Relaxed structures: amorphous Al43B30Si27 oxynitride with 5% N

A learned potential made each cell by melting and quenching, and DFT then relaxed it at 0 K.

A cell of the glass, with its volume free (Al17B12N3O59Si10), relaxed in r2SCAN+rVV10:
101
Lattice="10.7503 0 0 0 10.7503 0 0 0 10.7503" pbc="T T T"
O 6.925 3.334 0.011
O 10.598 7.652 0.167
N 3.132 3.406 0.327
B 0.854 6.764 0.309
O 0.556 2.791 0.534
B 3.841 4.489 0.639
N 4.578 5.613 0.84
O 0.67 5.597 1.043
Al 7.708 1.971 1.107
O 8.449 5.505 1.308
O 5.906 1.578 1.386
Si 1.896 2.755 1.414
Al 7.829 7.254 1.402
O 4.868 9.587 1.513
O 8.511 0.488 1.657
O 2.076 1.225 1.786
O 6.273 6.88 2.043
B 5.186 6.141 2.09
O 8.595 3.056 2.152
Al 5.244 0.266 2.347
O 8.286 8.648 2.438
O 1.833 3.865 2.624
Si 0.936 5.249 2.591
Si 8.771 4.54 2.657
Si 8.078 10.236 2.765
Al 2.265 0.238 3.204
O 10.246 4.911 3.248
O 4.492 5.772 3.179
O 1.729 6.518 3.249
O 1.899 9.311 3.404
O 6.601 10.645 3.428
O 3.992 0.725 3.464
O 7.72 4.943 3.807
O 10.426 7.897 3.755
Si 1.24 7.935 3.893
O 8.714 10.247 4.307
O 4.339 3.501 4.434
Al 8.957 8.443 4.382
O 1.837 1.446 4.497
Al 3.561 2.024 4.541
Si 4.479 5.079 4.614
O 7.578 7.447 4.742
Si 7.338 5.898 5.065
Al 7.091 0.049 5.205
O 5.8 5.549 5.422
O 3.174 5.646 5.391
O 1.531 7.787 5.613
O 4.119 8.12 5.742
O 5.319 10.435 5.696
O 7.109 1.635 5.868
Si 3 7.062 6.144
O 3.594 1.362 6.226
O 9.582 8.687 6.155
Al 1.612 1.26 6.255
O 8.282 5.559 6.32
B 4.379 0.266 6.481
O 7.349 9.463 6.479
Al 5.535 8.749 6.557
O 1.149 10.436 6.624
B 7.025 2.648 6.725
Al 0.489 8.889 6.763
O 0.972 2.747 6.865
O 5.776 3.291 6.967
B 8.449 8.752 6.958
O 8.11 3.15 7.372
O 10.272 4.555 7.567
Si 8.634 4.678 7.612
B 0.474 3.616 7.738
O 4.211 10.333 7.652
O 3.58 4.166 7.766
N 2.835 6.697 7.792
O 5.905 7.618 7.751
B 4.843 3.418 7.89
B 3.6 5.592 8.225
O 8.49 8.137 8.153
O 0.509 8.37 8.445
O 2.462 1.272 8.854
O 7.934 5.357 8.912
Si 3.458 0.042 9.053
O 4.764 2.703 9.053
O 1.074 3.572 9.089
Al 6.914 7.828 9.124
Al 2.115 7.891 9.074
Al 2.853 2.952 9.235
O 4.443 5.575 9.284
O 3.119 9.301 9.625
Al 9.607 8.385 9.664
O 6.643 9.571 9.719
O 9.02 10.052 9.808
B 7.746 10.471 9.88
O 9.598 3.718 10.017
O 4.649 0.421 10.088
O 7.393 1.044 10.091
B 0.105 3.406 10.183
Al 5.797 1.886 10.336
O 5.288 7.588 10.275
B 4.741 6.366 10.364
Al 8.141 4.549 10.47
O 2.071 6.89 10.467
O 8.06 7.551 10.465
Al 5.021 9.373 10.598

A cell of the glass, with its volume free (Al16B11N3O58Si11), relaxed in r2SCAN+rVV10:
99
Lattice="10.6712 0 0 0 10.6712 0 0 0 10.6712" pbc="T T T"
B 2.998 1.922 0.09
O 4.818 5.101 0.079
Al 2.354 8.088 0.501
O 5.897 9.333 0.485
O 6.427 1.34 0.556
O 9.924 9.155 0.564
Al 6.486 4.651 0.811
B 8.053 6.949 0.791
Al 7.272 10.412 0.753
Al 3.818 3.938 0.967
O 6.909 6.302 1.082
O 3.841 1.971 1.2
N 9.291 6.751 1.451
O 3.394 8.923 1.715
Si 5.466 1.871 1.838
O 5.404 3.551 1.773
O 1.118 7.979 1.833
Si 10.151 8.164 1.842
O 7.98 4.03 1.945
Al 5.037 9.408 2.038
O 2.619 4.437 2.148
O 7.888 10.122 2.268
B 1.398 4.618 2.382
O 0.182 4.751 2.607
Al 9.155 5.315 2.556
O 5.217 0.463 2.661
B 7.966 3.013 2.91
O 6.884 2.148 3.042
Al 2.118 8.958 2.996
O 1.508 10.563 3.166
O 9.801 8.71 3.322
O 5.554 8.665 3.541
O 9.046 2.955 3.706
Al 8.248 9.392 3.775
O 8.539 5.863 4.043
O 2.521 7.907 4.241
B 1.42 0.626 4.288
Al 5.99 1.185 4.32
O 0.599 1.734 4.38
O 4.432 2.025 4.529
O 6.893 10.361 4.644
B 5.872 9.245 4.712
Si 10.065 2.622 4.986
O 7.944 8.275 5.246
Si 8.01 6.611 5.322
O 2.189 0.245 5.38
O 10.543 4.029 5.57
O 4.994 4.349 5.708
B 5.226 5.693 5.741
O 6.539 6.122 5.727
O 4.199 6.555 5.735
Si 2.764 7.296 5.699
Si 4.747 2.786 5.928
O 9.174 1.772 6.027
O 6.302 2.011 5.982
O 5.504 9.031 5.97
O 1.551 6.308 6.074
Al 0.105 5.499 6.432
O 9.184 6.438 6.475
O 2.83 8.579 6.716
Si 2.097 10.008 6.693
O 0.472 9.558 6.788
Al 7.779 2.21 6.916
Al 7.001 8.918 6.876
N 3.797 2.5 7.292
O 8.551 10.134 7.476
O 7.75 3.811 7.554
N 2.656 0.281 8.033
O 7.342 7.624 7.997
Si 10.102 9.762 7.975
B 3.721 1.289 8.103
O 10.456 5.495 8.226
O 1.135 3.575 8.298
Al 8.893 6.756 8.269
Al 2.851 3.721 8.364
O 3.591 5.266 8.431
O 7.416 1.333 8.485
O 6.434 9.827 8.452
B 7.643 10.565 8.607
B 0.01 4.18 8.689
O 9.72 8.397 8.897
O 0.114 0.143 8.987
Si 8.159 4.138 9.065
O 4.572 1.306 9.22
O 9.656 3.527 9.374
O 8.166 5.677 9.445
O 4.914 7.4 9.399
Si 1.699 10.604 9.422
Al 6.331 8.324 9.53
Al 6.152 1.951 9.571
Si 4.009 6.141 9.706
O 1.885 9.108 9.901
O 8.291 10.255 9.923
O 6.914 3.544 10.024
O 2.971 3.206 10.181
B 9.059 8.924 10.195
O 7.943 8.007 10.502
O 2.07 0.987 10.587
O 2.729 6.512 10.631

A cell of the glass, with its volume free (Al17B12N3O59Si10), relaxed in r2SCAN+rVV10:
101
Lattice="10.7961 0 0 0 10.7961 0 0 0 10.7961" pbc="T T T"
Si 7.034 2.98 0.172
O 7.147 4.601 0.292
O 3.058 0.938 0.379
O 6.204 10.208 0.473
O 1.488 5.428 0.686
O 3.086 7.309 0.659
O 10.214 9.928 0.726
O 8.376 2.27 0.783
Si 1.511 7.047 0.896
O 5.74 2.528 1.076
O 1.311 2.658 1.161
O 3.639 4.336 1.201
B 9.265 2.481 1.774
Al 1.871 4.143 1.803
Si 4.696 3.339 2.02
Al 3.055 0.759 2.082
Al 6.062 10.171 2.181
Al 10.702 10.581 2.234
O 9.681 3.615 2.302
O 0.903 7.464 2.331
O 9.58 1.21 2.548
O 4.316 10.384 2.565
O 1.618 10.661 2.557
O 5.644 4.412 2.803
N 3.686 2.331 2.924
N 5.583 8.52 2.95
B 4.217 9.067 3.111
O 7.227 0.163 3.157
O 1.371 4.802 3.415
B 6.115 7.432 3.461
Al 0.469 6.378 3.594
O 3.142 8.534 3.634
Si 8.337 1.115 3.738
O 10.517 9.536 3.656
O 9.623 5.762 3.844
B 5.762 5.119 3.933
Al 9.283 3.951 3.997
N 6.628 6.315 3.967
Al 1.589 9.339 3.953
O 8.015 2.639 4.101
B 3.586 2.234 4.371
Al 8.287 6.468 4.814
O 10.518 3.03 5.005
Al 1.283 3.914 4.989
O 5.062 4.735 5.028
O 0.903 7.465 4.95
O 9.084 0.474 5.092
O 4.451 1.344 5.052
O 2.639 2.895 5.067
Al 9.591 9.443 5.134
O 8.554 8.092 5.212
O 1.871 10.438 5.248
O 8.311 4.81 5.611
Al 9.78 1.852 6.113
O 0.876 5.159 6.132
Si 1.066 6.721 6.409
B 7.825 3.895 6.472
Si 4.235 0.841 6.569
Si 5.188 4.864 6.639
O 10.562 9.525 6.616
Al 1.481 0.044 6.835
O 8.474 2.764 6.934
O 4.453 10.07 6.909
O 6.528 3.853 6.966
O 2.543 7.036 6.966
O 5.563 6.321 7.138
O 2.755 1.332 7.171
O 7.099 0.456 7.26
O 0.062 1.124 7.289
O 3.927 4.211 7.326
O 5.001 1.83 7.649
O 0.048 7.364 7.558
B 10.631 8.698 7.686
Al 6.783 2.112 7.828
Al 3.445 2.751 8.086
O 2.16 9.754 8.111
B 7.872 10.596 8.134
B 3.036 6.837 8.214
O 7.887 9.188 8.228
Si 3.725 9.472 8.259
O 4.038 7.853 8.521
Al 5.672 6.939 8.773
Al 10.362 0.522 8.913
O 10.504 9.405 8.925
O 8.662 0.514 8.993
O 2.783 5.911 9.103
O 7.245 6.159 9.227
B 7.691 8.576 9.436
O 6.83 2.594 9.457
O 4.538 10.088 9.535
O 2.629 2.948 9.561
O 6.279 8.449 9.711
O 0.665 1.176 9.977
B 6.615 5.485 10.207
O 5.203 5.813 10.18
B 5.611 9.643 10.223
O 8.627 8.247 10.34
Si 10.17 8.767 10.453
Si 1.922 1.933 10.619
O 0.484 7.644 10.584
Al 3.461 5.699 10.741

A cell of the glass, with its volume free (Al16B11N3O56Si10), relaxed in r2SCAN+rVV10:
96
Lattice="10.4813 0 0 0 10.4813 0 0 0 10.4813" pbc="T T T"
O 0.006 3.672 0.099
O 2.04 1.738 0.16
B 4.689 1.292 0.379
O 4.442 10.462 0.379
N 9.466 7.159 0.674
B 0.401 6.798 0.773
O 8.001 3.244 0.949
Al 1.193 4.37 1.076
O 6.96 8.413 1.121
B 1.345 1.565 1.256
O 5.382 1.845 1.445
O 0.749 0.426 1.634
O 0.815 5.891 1.714
Al 6.617 3.225 1.898
Al 8.778 8.232 1.999
O 1.241 2.742 2.109
O 9.146 9.943 2.153
B 10.006 0.444 2.301
O 5.792 4.687 2.301
O 4.776 7.826 2.575
Si 6.237 8.502 2.564
B 0.121 2.748 3.005
Al 5.463 1.018 3.127
O 9.807 1.639 3.084
O 6.079 9.961 3.13
O 2.062 7.905 3.168
O 3.843 3.329 3.301
O 7.544 7.782 3.305
O 3.528 5.8 3.4
O 6.708 2.252 3.492
Si 4.697 4.706 3.467
O 10.479 3.947 3.596
Si 3.559 7.417 3.556
O 9.964 7.853 3.768
O 4.017 1.143 4.08
B 3.517 2.381 4.222
Si 0.981 8.042 4.384
B 7.592 2.62 4.534
N 8.067 3.944 4.551
Al 8.463 8.141 4.847
O 5.452 4.794 4.935
O 8.384 9.877 4.859
Si 9.659 4.268 5.004
O 1.3 9.52 4.993
O 3.785 7.831 5.089
O 2.778 2.761 5.339
Al 7.272 5.308 5.459
O 7.962 1.793 5.554
O 6.94 7.099 5.616
O 9.263 5.74 5.686
O 1.264 7.015 5.702
Si 8.827 0.479 5.914
O 0.191 3.634 6.057
O 10.432 0.78 6.206
Al 3.168 6.914 6.434
O 9.349 8.146 6.425
Si 1.255 10.317 6.387
O 3.109 5.114 6.637
O 2.685 0.593 6.724
Al 4.924 4.712 6.683
Si 3.236 2.11 6.773
B 6.168 7.287 6.786
Al 1.542 4.269 6.877
Al 10.265 6.696 6.925
O 4.969 6.614 6.99
O 6.745 4.896 7.102
N 4.729 2.8 7.196
O 8.38 10.457 7.411
O 1.197 9.271 7.661
O 6.721 8.066 7.756
O 2.175 2.876 7.867
O 0.847 5.548 7.891
Al 8.441 8.663 7.858
O 2.676 7.47 8.121
B 2.23 8.782 8.433
O 9.391 7.183 8.606
Si 5.503 2.631 8.7
Al 7.189 4.994 8.815
O 8.581 4.037 8.948
O 6.511 1.433 8.961
Al 8.01 0.572 9.051
Al 1.937 6.125 9.17
O 5.796 4.084 9.345
O 2.844 9.575 9.342
O 7.919 9.341 9.48
Al 2.617 2.924 9.578
O 9.189 1.549 9.795
O 4.264 2.146 9.782
O 7.461 6.535 9.762
O 4.883 8.41 9.776
B 8.872 6.935 9.889
Al 6.598 8.188 9.858
B 4.06 9.431 9.977
O 2.417 4.603 10.128
Si 9.043 3.113 10.183
O 1.285 7.215 10.295

A cell of the glass, with its volume free (Al16B11N3O56Si10), relaxed in r2SCAN+rVV10:
96
Lattice="10.6011 0 0 0 10.6011 0 0 0 10.6011" pbc="T T T"
Si 5.219 7.873 0.067
O 4.494 1.722 0.349
B 8.431 4.318 0.742
O 2.092 2.877 0.796
Al 0.481 3.911 0.84
O 7.832 5.538 0.823
Si 0.859 9.449 1.005
O 6.062 8.311 1.331
O 10.074 10.192 1.342
Al 6.329 1.518 1.359
Al 3.773 2.91 1.455
O 8.014 1.245 1.685
O 9.314 3.924 1.747
O 5.73 3.136 1.954
B 7.492 6.182 2.003
O 3.678 4.598 2.127
Si 8.916 0.117 2.415
O 0.913 4.589 2.394
O 1.609 8.876 2.361
O 5.48 0.345 2.516
O 6.262 5.991 2.49
Al 5.308 4.645 2.778
O 8.412 6.886 2.753
Al 6.251 9.225 2.774
O 7.912 9.598 2.993
O 3.708 1.945 3.074
Al 2.337 5.04 3.138
B 4.451 0.803 3.296
Al 10.07 4.269 3.359
O 9.829 0.643 3.614
Al 1.804 8.175 3.967
B 0.015 1.631 4.125
O 5.147 8.694 4.067
O 2.457 6.474 4.198
O 10.105 2.878 4.308
O 10.095 5.722 4.31
Si 8.722 6.526 4.32
O 4.031 0.155 4.422
O 1.31 1.321 4.405
O 2.51 3.955 4.536
O 4.896 5.096 4.559
B 4.146 9.379 4.617
Al 2.744 2.198 4.682
O 7.584 5.461 4.768
O 0.564 8.794 5.125
O 2.998 8.847 5.24
Al 3.287 5.244 5.44
O 8.751 7.743 5.375
Si 6.234 5.115 5.545
O 6.324 3.523 5.828
Si 9.691 8.911 5.94
O 8.881 10.282 5.877
O 7.592 1.591 6.124
O 3.593 2.098 6.223
B 7.275 2.83 6.531
B 7.922 0.348 6.606
Al 1.672 9.306 6.586
O 5.918 6.196 6.669
O 1.825 0.355 7.047
O 3.23 4.845 7.108
O 10.455 8.917 7.386
Si 3.094 1.23 7.463
O 7.845 3.489 7.611
O 7.312 10.395 7.674
Al 6.622 6.401 8.221
O 2.188 8.616 8.181
Si 2.732 4.076 8.428
O 0.352 6.426 8.361
O 8.215 7.092 8.383
N 4.059 0.328 8.55
O 2.501 2.366 8.603
O 1.192 4.303 8.731
O 5.872 2.387 8.788
Al 0.539 8.049 8.781
Si 6.993 3.574 9.009
N 6.112 4.987 9.212
B 0.492 5.411 9.209
B 7.772 8.027 9.24
O 8.967 1.223 9.283
O 6.269 7.864 9.332
Al 7.823 10.561 9.324
Al 2.984 9.649 9.385
Si 5.135 1.163 9.545
O 3.751 4.391 9.655
B 4.853 5.24 9.822
O 8.396 9.015 9.854
B 9.198 2.314 9.999
Al 1.556 1.757 10.166
O 6.403 0.432 10.326
N 8.199 3.371 10.251
O 10.528 2.47 10.434
O 0.106 5.317 10.493
O 0.716 8.346 10.467
O 3.984 8.85 10.488
O 1.786 0.012 10.552
O 4.616 6.356 10.582

A cell of the glass, with its volume free (Al16B11N3O58Si11), relaxed in r2SCAN+rVV10:
99
Lattice="10.6146 0 0 0 10.6146 0 0 0 10.6146" pbc="T T T"
O 3.666 10.192 0.053
O 8.75 1.693 0.324
O 2.977 2.309 0.439
O 0.989 0.34 0.466
O 7.334 6.483 0.474
O 1.025 4.494 0.623
Si 7.334 4.862 0.663
O 6.386 8.986 0.761
Al 2.66 0.631 0.958
B 0.17 10.149 0.966
O 3.597 5.01 1.192
O 9.995 6.749 1.19
Al 2.458 3.751 1.319
O 8.675 4.25 1.44
B 9.999 7.981 1.434
Al 10.256 5.063 1.525
Si 6.654 7.579 1.502
N 9.966 9.289 1.535
O 6.097 4.465 1.636
Al 8.865 2.436 1.843
O 5.243 6.939 2
Si 4.825 5.367 2.128
O 10.505 2.478 2.427
O 2.572 0.306 2.599
O 7.648 7.643 2.799
O 7.687 1.752 2.875
O 2.127 3.218 3.001
B 0.805 2.844 3.31
O 10.505 4.999 3.252
O 4.343 5.001 3.654
O 0.366 7.235 3.906
O 4.362 9.634 4.061
Si 3.013 10.575 4.082
O 7.023 5.44 4.245
B 0.028 5.971 4.157
Si 7.325 7.003 4.286
Si 7.594 2.034 4.439
B 3.532 5.635 4.55
N 3.306 7.049 4.595
O 0.733 2.812 4.719
O 8.552 3.362 4.748
O 3.294 1.339 4.844
O 5.996 7.774 4.777
Al 1.657 7.931 4.785
O 1.914 9.606 4.793
Al 2.602 2.901 4.893
Si 4.494 8.248 4.851
O 6.269 2.621 5.109
O 8.247 0.774 5.276
O 2.838 4.687 5.403
Al 10.032 3.676 5.549
Al 6.844 4.249 5.53
O 10.519 5.481 5.51
O 8.389 7.287 5.455
B 7.894 10.505 6.234
O 5.352 4.707 6.415
O 1.406 7.281 6.477
O 4.33 8.495 6.522
O 6.735 9.933 6.489
B 0.474 6.159 6.725
O 2.646 2.824 6.786
O 1.252 0.865 6.879
O 7.994 4.814 7.008
O 9.838 2.832 7.062
B 5.112 5.766 7.146
Al 8.155 6.614 7.055
O 9.058 10.273 7.126
B 2.377 1.414 7.345
Si 2.677 4.456 7.259
Al 10.256 1.137 7.377
O 1.149 5.083 7.4
Al 2.961 7.621 7.352
Al 6.001 8.604 7.395
O 3.683 5.908 7.534
O 5.999 6.756 7.451
O 9.99 6.694 7.578
O 7.784 8.107 8
Al 8.711 3.748 8.294
N 3.216 0.971 8.401
Si 8.781 9.296 8.486
O 2.795 8.776 8.587
O 7.995 2.091 8.709
B 10.591 7.326 8.753
O 5.058 3.122 8.94
O 2.504 4 8.929
O 5.341 9.547 8.896
O 10.126 8.592 9.042
O 10.051 0.943 9.082
Si 3.614 10.06 9.076
O 9.894 4.4 9.329
Al 3.537 2.552 9.367
Al 0.926 4.879 9.43
O 0.933 6.684 9.404
B 8.97 1.514 9.641
Al 6.471 2.496 9.611
O 7.873 10.052 9.563
O 7.272 4.103 9.872
Si 6.353 10.092 10.188
O 6.047 1.012 10.467
